Relaxed structures: ScInSe2

In ScInSe2, every Sc atom was replaced by Y, Sb or Bi. Each began in the structure of ScInSe2, and the atoms and the lattice relaxed within its symmetry.

YInSe2 (R-3m), held on the lattice of ScInSe2, relaxed in PBEsol (VASP):
{"group": "R-3m", "cell": {"a": 3.858, "c": 22.596}, "sites": [["In", "3b", 0, 0, 0.5], ["Se", "6c", 0, 0, 0.2591], ["Y", "3a", 0, 0, 0]]}

YInSe2 (R-3m), held on the lattice of ScInSe2, relaxed in r2SCAN (VASP):
{"group": "R-3m", "cell": {"a": 3.928, "c": 22.957}, "sites": [["In", "3b", 0, 0, 0.5], ["Se", "6c", 0, 0, 0.2609], ["Y", "3a", 0, 0, 0]]}
